Relaxed structures from a DFT study of the reaction H* + H* → H2(g) (recombinative desorption) at the two atoms of one dimer (Si-H and Si-H) on H-covered Si(001)-2×1, with one Ge atom just under the site

They can include metastable forms and reference structures, such as a clean host or a free molecule. Learned potentials proposed many of the starting structures, and made any amorphous part.

A slab (GeH48Si111), relaxed in r2SCAN+rVV10 with the first 64 atoms held:
160
Lattice="15.3748 0 0 0 15.3748 0 0 0 22.5" pbc="T T F"
H 1.922 0.789 6
H 5.766 0.789 6
H 9.609 0.789 6
H 13.453 0.789 6
H 1.922 3.055 6
H 5.766 3.055 6
H 9.609 3.055 6
H 13.453 3.055 6
H 1.922 4.633 6
H 5.766 4.633 6
H 9.609 4.633 6
H 13.453 4.633 6
H 1.922 6.899 6
H 5.766 6.899 6
H 9.609 6.899 6
H 13.453 6.899 6
H 1.922 8.476 6
H 5.766 8.476 6
H 9.609 8.476 6
H 13.453 8.476 6
H 1.922 10.742 6
H 5.766 10.742 6
H 9.609 10.742 6
H 13.453 10.742 6
H 1.922 12.32 6
H 5.766 12.32 6
H 9.609 12.32 6
H 13.453 12.32 6
H 1.922 14.586 6
H 5.766 14.586 6
H 9.609 14.586 6
H 13.453 14.586 6
Si 1.922 1.922 6.968
Si 5.766 1.922 6.968
Si 9.609 1.922 6.968
Si 13.453 1.922 6.968
Si 1.922 5.766 6.968
Si 5.766 5.766 6.968
Si 9.609 5.766 6.968
Si 13.453 5.766 6.968
Si 1.922 9.609 6.968
Si 5.766 9.609 6.968
Si 9.609 9.609 6.968
Si 13.453 9.609 6.968
Si 1.922 13.453 6.968
Si 5.766 13.453 6.968
Si 9.609 13.453 6.968
Si 13.453 13.453 6.968
Si 0 1.922 8.327
Si 3.844 1.922 8.327
Si 7.687 1.922 8.327
Si 11.531 1.922 8.327
Si 0 5.766 8.327
Si 3.844 5.766 8.327
Si 7.687 5.766 8.327
Si 11.531 5.766 8.327
Si 0 9.609 8.327
Si 3.844 9.609 8.327
Si 7.687 9.609 8.327
Si 11.531 9.609 8.327
Si 0 13.453 8.327
Si 3.844 13.453 8.327
Si 7.687 13.453 8.327
Si 11.531 13.453 8.327
Si 3.878 0 9.685
Si 7.655 0 9.685
Si 11.565 0 9.683
Si 15.343 0 9.683
Si 3.874 3.843 9.683
Si 7.654 3.844 9.685
Si 11.563 3.843 9.684
Si 15.34 3.844 9.684
Si 3.874 7.688 9.683
Si 7.654 7.687 9.685
Si 11.564 7.688 9.684
Si 15.341 7.688 9.684
Si 3.878 11.531 9.685
Si 7.655 11.531 9.685
Si 11.564 11.531 9.683
Si 15.343 11.531 9.683
Si 1.923 0 10.958
Si 9.61 0.001 10.958
Si 1.92 3.843 10.957
Si 9.61 3.843 10.96
Si 1.92 7.688 10.957
Si 9.61 7.687 10.96
Si 1.923 11.531 10.958
Si 9.61 11.53 10.958
Si 5.767 0.001 11.128
Si 13.454 -0.001 11.124
Si 5.762 3.841 11.124
Si 13.452 3.844 11.126
Si 5.762 7.69 11.124
Si 13.452 7.687 11.126
Si 5.767 11.53 11.127
Si 13.454 11.532 11.124
Si 1.923 1.922 12.274
Si 9.611 1.922 12.277
Si 1.913 5.765 12.272
Si 9.621 5.766 12.272
Si 1.922 9.609 12.274
Si 9.611 9.609 12.276
Si 1.923 13.453 12.274
Si 9.611 13.453 12.273
Si 5.767 1.923 12.531
Si 13.455 1.92 12.525
Si 5.736 5.765 12.515
Si 13.451 5.766 12.529
Si 5.767 9.608 12.531
Si 13.455 9.611 12.525
Si 5.766 13.453 12.528
Si 13.455 13.453 12.526
Si 0.109 1.921 13.766
Si 3.734 1.922 13.769
Si 7.8 1.915 13.772
Si 11.427 1.919 13.767
Si 0.105 5.765 13.769
Si 3.72 5.765 13.766
Ge 7.778 5.766 13.796
Si 11.423 5.766 13.771
Si 0.109 9.61 13.766
Si 3.734 9.609 13.769
Si 7.8 9.616 13.772
Si 11.427 9.612 13.767
Si 0.11 13.453 13.767
Si 3.735 13.453 13.768
Si 7.799 13.453 13.766
Si 11.424 13.453 13.765
Si 0.718 0 14.987
Si 3.126 0 14.988
Si 0.713 3.843 14.987
Si 3.121 3.843 14.988
Si 8.422 3.81 15.016
Si 10.827 3.838 14.992
Si 0.714 7.688 14.987
Si 3.121 7.688 14.987
Si 8.422 7.721 15.016
Si 10.826 7.693 14.993
Si 0.718 11.531 14.987
Si 3.126 11.531 14.988
Si 8.409 11.537 14.987
Si 10.817 11.533 14.987
Si 8.409 15.369 14.987
Si 10.817 15.373 14.987
H 0.181 -0.001 16.38
H 3.661 0 16.382
H 0.176 3.842 16.38
H 3.658 3.847 16.381
H 7.894 3.803 16.413
H 11.375 3.839 16.381
H 0.177 7.689 16.38
H 3.658 7.684 16.38
H 7.893 7.728 16.412
H 11.375 7.693 16.381
H 0.181 11.531 16.38
H 3.662 11.531 16.381
H 7.873 11.536 16.381
H 11.353 11.534 16.38
H 7.873 15.369 16.381
H 11.354 15.372 16.38

A slab (GeH46Si111), relaxed in r2SCAN+rVV10 with the first 64 atoms held:
158
Lattice="15.3748 0 0 0 15.3748 0 0 0 22.5" pbc="T T F"
H 1.922 0.789 6
H 5.766 0.789 6
H 9.609 0.789 6
H 13.453 0.789 6
H 1.922 3.055 6
H 5.766 3.055 6
H 9.609 3.055 6
H 13.453 3.055 6
H 1.922 4.633 6
H 5.766 4.633 6
H 9.609 4.633 6
H 13.453 4.633 6
H 1.922 6.899 6
H 5.766 6.899 6
H 9.609 6.899 6
H 13.453 6.899 6
H 1.922 8.476 6
H 5.766 8.476 6
H 9.609 8.476 6
H 13.453 8.476 6
H 1.922 10.742 6
H 5.766 10.742 6
H 9.609 10.742 6
H 13.453 10.742 6
H 1.922 12.32 6
H 5.766 12.32 6
H 9.609 12.32 6
H 13.453 12.32 6
H 1.922 14.586 6
H 5.766 14.586 6
H 9.609 14.586 6
H 13.453 14.586 6
Si 1.922 1.922 6.968
Si 5.766 1.922 6.968
Si 9.609 1.922 6.968
Si 13.453 1.922 6.968
Si 1.922 5.766 6.968
Si 5.766 5.766 6.968
Si 9.609 5.766 6.968
Si 13.453 5.766 6.968
Si 1.922 9.609 6.968
Si 5.766 9.609 6.968
Si 9.609 9.609 6.968
Si 13.453 9.609 6.968
Si 1.922 13.453 6.968
Si 5.766 13.453 6.968
Si 9.609 13.453 6.968
Si 13.453 13.453 6.968
Si 0 1.922 8.327
Si 3.844 1.922 8.327
Si 7.687 1.922 8.327
Si 11.531 1.922 8.327
Si 0 5.766 8.327
Si 3.844 5.766 8.327
Si 7.687 5.766 8.327
Si 11.531 5.766 8.327
Si 0 9.609 8.327
Si 3.844 9.609 8.327
Si 7.687 9.609 8.327
Si 11.531 9.609 8.327
Si 0 13.453 8.327
Si 3.844 13.453 8.327
Si 7.687 13.453 8.327
Si 11.531 13.453 8.327
Si 3.88 0 9.686
Si 7.657 0 9.685
Si 11.566 0 9.683
Si 15.346 0 9.682
Si 3.871 3.842 9.683
Si 7.648 3.842 9.679
Si 11.565 3.843 9.682
Si 15.336 3.845 9.686
Si 3.875 7.688 9.684
Si 7.664 7.687 9.689
Si 11.568 7.688 9.687
Si 15.339 7.687 9.685
Si 3.874 11.531 9.684
Si 7.649 11.533 9.678
Si 11.566 11.531 9.682
Si 15.339 11.53 9.686
Si 9.603 3.834 10.945
Si 9.603 11.542 10.941
Si 1.924 0 10.958
Si 9.613 0.001 10.959
Si 1.917 3.843 10.958
Si 1.92 7.688 10.959
Si 9.618 7.687 10.972
Si 1.92 11.53 10.959
Si 5.771 0.001 11.13
Si 13.458 -0.001 11.121
Si 5.76 3.837 11.122
Si 13.448 3.85 11.134
Si 5.768 7.69 11.122
Si 13.455 7.686 11.135
Si 5.765 11.534 11.125
Si 13.451 11.525 11.132
Si 1.924 1.922 12.274
Si 9.616 1.922 12.273
Si 9.653 5.749 12.269
Si 1.911 5.766 12.273
Si 1.922 9.609 12.275
Si 9.645 9.627 12.27
Si 1.925 13.453 12.274
Si 9.615 13.453 12.269
Si 5.77 1.923 12.536
Si 13.459 1.919 12.521
Si 5.728 5.765 12.509
Si 13.442 5.77 12.547
Si 5.761 9.609 12.526
Si 13.445 9.606 12.542
Si 5.77 13.452 12.533
Si 13.458 13.453 12.522
Si 0.111 1.921 13.766
Si 3.735 1.922 13.77
Si 7.808 1.913 13.772
Si 11.433 1.921 13.761
Ge 7.766 5.715 13.801
Si 0.105 5.768 13.772
Si 3.718 5.764 13.769
Si 11.417 5.812 13.807
Si 0.109 9.607 13.77
Si 3.733 9.61 13.772
Si 11.421 9.565 13.801
Si 7.796 9.667 13.765
Si 0.112 13.452 13.767
Si 3.737 13.453 13.769
Si 7.807 13.452 13.767
Si 11.43 13.451 13.76
Si 8.777 7.714 14.558
Si 0.718 -0.001 14.987
Si 3.127 0 14.989
Si 0.713 3.843 14.988
Si 3.121 3.841 14.99
Si 8.464 3.788 15.03
Si 10.865 3.845 14.992
Si 0.718 7.688 14.992
Si 3.126 7.688 14.99
Si 0.718 11.53 14.988
Si 3.126 11.533 14.99
Si 10.855 11.525 14.986
Si 8.45 11.554 15.002
Si 8.419 15.368 14.987
Si 10.826 15.373 14.98
Si 10.984 7.693 15.203
H 0.183 -0.001 16.38
H 3.663 0 16.382
H 0.179 3.839 16.382
H 3.66 3.847 16.382
H 7.916 3.803 16.418
H 11.397 3.821 16.386
H 0.186 7.689 16.386
H 3.668 7.684 16.381
H 0.184 11.533 16.382
H 3.663 11.532 16.383
H 7.895 11.532 16.387
H 11.376 11.55 16.385
H 7.883 15.369 16.38
H 11.363 15.372 16.373

A slab (GeH46Si111), relaxed in r2SCAN+rVV10 with the first 64 atoms held:
158
Lattice="15.3748 0 0 0 15.3748 0 0 0 22.5" pbc="T T F"
H 1.922 0.789 6
H 5.766 0.789 6
H 9.609 0.789 6
H 13.453 0.789 6
H 1.922 3.055 6
H 5.766 3.055 6
H 9.609 3.055 6
H 13.453 3.055 6
H 1.922 4.633 6
H 5.766 4.633 6
H 9.609 4.633 6
H 13.453 4.633 6
H 1.922 6.899 6
H 5.766 6.899 6
H 9.609 6.899 6
H 13.453 6.899 6
H 1.922 8.476 6
H 5.766 8.476 6
H 9.609 8.476 6
H 13.453 8.476 6
H 1.922 10.742 6
H 5.766 10.742 6
H 9.609 10.742 6
H 13.453 10.742 6
H 1.922 12.32 6
H 5.766 12.32 6
H 9.609 12.32 6
H 13.453 12.32 6
H 1.922 14.586 6
H 5.766 14.586 6
H 9.609 14.586 6
H 13.453 14.586 6
Si 1.922 1.922 6.968
Si 5.766 1.922 6.968
Si 9.609 1.922 6.968
Si 13.453 1.922 6.968
Si 1.922 5.766 6.968
Si 5.766 5.766 6.968
Si 9.609 5.766 6.968
Si 13.453 5.766 6.968
Si 1.922 9.609 6.968
Si 5.766 9.609 6.968
Si 9.609 9.609 6.968
Si 13.453 9.609 6.968
Si 1.922 13.453 6.968
Si 5.766 13.453 6.968
Si 9.609 13.453 6.968
Si 13.453 13.453 6.968
Si 0 1.922 8.327
Si 3.844 1.922 8.327
Si 7.687 1.922 8.327
Si 11.531 1.922 8.327
Si 0 5.766 8.327
Si 3.844 5.766 8.327
Si 7.687 5.766 8.327
Si 11.531 5.766 8.327
Si 0 9.609 8.327
Si 3.844 9.609 8.327
Si 7.687 9.609 8.327
Si 11.531 9.609 8.327
Si 0 13.453 8.327
Si 3.844 13.453 8.327
Si 7.687 13.453 8.327
Si 11.531 13.453 8.327
Si 3.875 0 9.683
Si 7.654 0 9.684
Si 11.563 0 9.684
Si 15.341 0 9.685
Si 3.877 3.844 9.685
Si 7.653 3.844 9.684
Si 11.57 3.841 9.677
Si 15.343 3.843 9.684
Si 3.875 7.688 9.684
Si 7.65 7.687 9.689
Si 11.554 7.688 9.689
Si 15.34 7.688 9.685
Si 3.883 11.529 9.688
Si 7.654 11.531 9.683
Si 11.572 11.533 9.677
Si 15.348 11.532 9.683
Si 9.617 3.833 10.942
Si 9.618 11.541 10.941
Si 1.921 0 10.958
Si 9.609 0.001 10.959
Si 1.922 3.843 10.958
Si 1.919 7.688 10.959
Si 9.601 7.688 10.974
Si 1.926 11.531 10.959
Si 5.763 0 11.124
Si 13.451 0 11.126
Si 5.764 3.846 11.131
Si 13.453 3.841 11.124
Si 5.759 7.691 11.133
Si 13.445 7.687 11.125
Si 5.772 11.523 11.136
Si 13.457 11.536 11.121
Si 1.921 1.922 12.274
Si 9.607 1.923 12.273
Si 9.59 5.747 12.269
Si 1.911 5.766 12.273
Si 1.925 9.609 12.275
Si 9.582 9.628 12.273
Si 1.922 13.453 12.274
Si 9.607 13.452 12.268
Si 5.763 1.921 12.528
Si 13.452 1.921 12.529
Si 5.739 5.769 12.53
Si 13.454 5.765 12.526
Si 13.463 9.613 12.52
Si 5.764 13.453 12.525
Si 13.452 13.453 12.53
Si 5.78 9.603 12.552
Si 0.108 1.92 13.767
Si 3.732 1.922 13.769
Si 7.794 1.913 13.766
Si 11.419 1.921 13.767
Si 11.426 5.719 13.77
Si 0.104 5.764 13.772
Si 3.717 5.767 13.769
Ge 7.778 5.8 13.829
Si 0.112 9.612 13.769
Si 3.736 9.606 13.772
Si 7.811 9.569 13.809
Si 11.436 9.667 13.763
Si 7.794 13.449 13.76
Si 0.11 13.453 13.767
Si 3.734 13.452 13.768
Si 11.417 13.455 13.765
Si 10.47 7.701 14.541
Si 0.717 -0.001 14.988
Si 3.125 -0.001 14.987
Si 10.808 0 14.985
Si 0.712 3.841 14.989
Si 3.12 3.843 14.989
Si 8.384 3.811 15.019
Si 10.786 3.82 15.009
Si 0.709 7.688 14.99
Si 3.117 7.688 14.993
Si 0.719 11.533 14.989
Si 3.127 11.53 14.989
Si 8.374 11.529 14.988
Si 10.779 11.555 15.003
Si 8.401 15.367 14.98
Si 8.277 7.72 15.232
H 0.18 -0.001 16.381
H 3.659 0 16.382
H 0.174 3.84 16.382
H 3.655 3.846 16.382
H 7.871 3.779 16.421
H 11.353 3.838 16.39
H 0.167 7.69 16.381
H 3.649 7.683 16.387
H 0.18 11.531 16.381
H 3.659 11.534 16.383
H 11.335 11.536 16.387
H 7.854 11.553 16.388
H 7.864 15.368 16.374
H 11.345 15.373 16.378
